Relaxed surfaces of AcPdIn (Pnma)

Miller indices refer to the conventional cell with roughly a = 7.6 Å, b = 4.7 Å, c = 8.7 Å. A slab's termination, or an adsorbate's site, needn't be the most stable one. Unless it was free, the lattice is the bulk crystal's, which may come from another functional.

A (210) slab with C added as an adsorbate (12 Ac, 1 C, 12 In and 12 Pd atoms), relaxed in RPBE with the first 20 atoms held:
37
Lattice="8.8776 0 0 0 12.2527 0 0 0 23.4226" pbc="T T F"
Pd 7.712 2.945 7.081
Ac 6.067 5.613 7.072
Pd 5.605 9.071 7.081
Ac 7.25 11.74 7.072
In 4.954 2.166 7.34
In 8.362 8.292 7.34
In 0.65 5.203 7.417
In 3.789 11.33 7.417
Ac 1.631 1.859 7.969
Ac 2.808 7.986 7.969
Pd 3.41 4.585 8.286
Pd 1.029 10.711 8.286
Pd 5.588 0.332 9.719
Pd 7.729 6.458 9.719
Ac 7.265 3.127 10.017
Ac 6.052 9.253 10.017
In 4.962 5.882 10.393
In 8.355 12.009 10.393
In 3.916 2.66 10.53
In 0.523 8.787 10.53
Ac 2.822 11.511 10.921
Ac 1.582 5.472 11.015
Pd 1.116 2.068 11.185
Pd 3.505 8.14 11.389
Pd 5.37 3.927 12.65
Pd 7.897 10.073 12.589
Ac 6.082 0.733 12.881
Ac 6.897 6.878 13.04
In 8.074 3.469 13.53
C 4.377 7.932 13.542
In 0.452 0.078 13.579
In 5.315 9.898 13.761
Ac 2.578 2.73 13.866
In 3.768 5.856 13.915
Pd 3.239 11.831 13.868
Pd 0.993 5.553 13.95
Ac 1.956 8.859 13.964

A (210) slab with C added as an adsorbate (12 Ac, 1 C, 12 In and 12 Pd atoms), relaxed in RPBE with the first 20 atoms held:
37
Lattice="8.8776 0 0 0 12.2527 0 0 0 23.4226" pbc="T T F"
Pd 7.712 2.945 7.081
Ac 6.067 5.613 7.072
Pd 5.605 9.071 7.081
Ac 7.25 11.74 7.072
In 4.954 2.166 7.34
In 8.362 8.292 7.34
In 0.65 5.203 7.417
In 3.789 11.33 7.417
Ac 1.631 1.859 7.969
Ac 2.808 7.986 7.969
Pd 3.41 4.585 8.286
Pd 1.029 10.711 8.286
Pd 5.588 0.332 9.719
Pd 7.729 6.458 9.719
Ac 7.265 3.127 10.017
Ac 6.052 9.253 10.017
In 4.962 5.882 10.393
In 8.355 12.009 10.393
In 3.916 2.66 10.53
In 0.523 8.787 10.53
Ac 2.813 11.532 10.88
Ac 1.602 5.444 10.988
Pd 1.147 2.077 11.225
Pd 3.339 8.234 11.173
Pd 5.425 3.987 12.642
Pd 7.786 10.084 12.598
Ac 6.034 0.518 12.901
Ac 7.388 6.699 13.029
C 1.251 6.683 13.326
In 0.474 0.201 13.526
In 5.054 9.442 13.463
In 8.117 3.179 13.601
In 3.841 6.372 13.613
Pd 3.267 11.739 13.83
Ac 2.825 2.791 13.908
Ac 1.592 9.072 13.908
Pd 1.058 5.016 14.426

A (210) slab (12 Ac, 12 In and 12 Pd atoms), relaxed in RPBE with the first 20 atoms held:
36
Lattice="8.8776 0 0 0 12.2527 0 0 0 23.4226" pbc="T T F"
Pd 7.712 2.945 7.081
Ac 6.067 5.613 7.072
Pd 5.605 9.071 7.081
Ac 7.25 11.74 7.072
In 4.954 2.166 7.34
In 8.362 8.292 7.34
In 0.65 5.203 7.417
In 3.789 11.33 7.417
Ac 1.631 1.859 7.969
Ac 2.808 7.986 7.969
Pd 3.41 4.585 8.286
Pd 1.029 10.711 8.286
Pd 5.588 0.332 9.719
Pd 7.729 6.458 9.719
Ac 7.265 3.127 10.017
Ac 6.052 9.253 10.017
In 4.962 5.882 10.393
In 8.355 12.009 10.393
In 3.916 2.66 10.53
In 0.523 8.787 10.53
Ac 1.616 5.416 10.909
Ac 2.823 11.542 10.907
Pd 1.15 2.083 11.205
Pd 3.287 8.21 11.206
Pd 5.472 3.955 12.629
Pd 7.843 10.08 12.628
Ac 6.076 0.552 12.955
Ac 7.241 6.678 12.956
In 8.234 3.34 13.502
In 5.081 9.466 13.501
In 0.519 0.256 13.593
In 3.92 6.382 13.596
Pd 1.164 5.599 13.849
Pd 3.276 11.727 13.847
Ac 2.814 2.931 13.851
Ac 1.625 9.058 13.85

A (210) slab with CH3 added as an adsorbate (12 Ac, 1 C, 3 H, 12 In and 12 Pd atoms), relaxed in RPBE with the first 20 atoms held:
40
Lattice="8.8776 0 0 0 12.2527 0 0 0 23.4226" pbc="T T F"
Pd 7.712 2.945 7.081
Ac 6.067 5.613 7.072
Pd 5.605 9.071 7.081
Ac 7.25 11.74 7.072
In 4.954 2.166 7.34
In 8.362 8.292 7.34
In 0.65 5.203 7.417
In 3.789 11.33 7.417
Ac 1.631 1.859 7.969
Ac 2.808 7.986 7.969
Pd 3.41 4.585 8.286
Pd 1.029 10.711 8.286
Pd 5.588 0.332 9.719
Pd 7.729 6.458 9.719
Ac 7.265 3.127 10.017
Ac 6.052 9.253 10.017
In 4.962 5.882 10.393
In 8.355 12.009 10.393
In 3.916 2.66 10.53
In 0.523 8.787 10.53
Ac 1.631 5.404 10.923
Ac 2.838 11.543 10.889
Pd 1.167 2.08 11.161
Pd 3.285 8.202 11.188
Pd 5.533 4.017 12.545
Pd 7.827 10.121 12.624
Ac 7.273 6.695 12.937
Ac 6.016 0.636 13.213
In 8.338 3.364 13.433
In 0.524 0.312 13.541
In 5.086 9.463 13.482
In 3.948 6.416 13.581
Ac 1.597 9.064 13.847
Pd 3.182 11.597 13.832
Pd 1.202 5.649 13.856
Ac 3.006 2.927 13.956
C 4.754 1.669 15.653
H 5.083 2.679 15.989
H 5.529 0.987 16.061
H 3.859 1.404 16.258
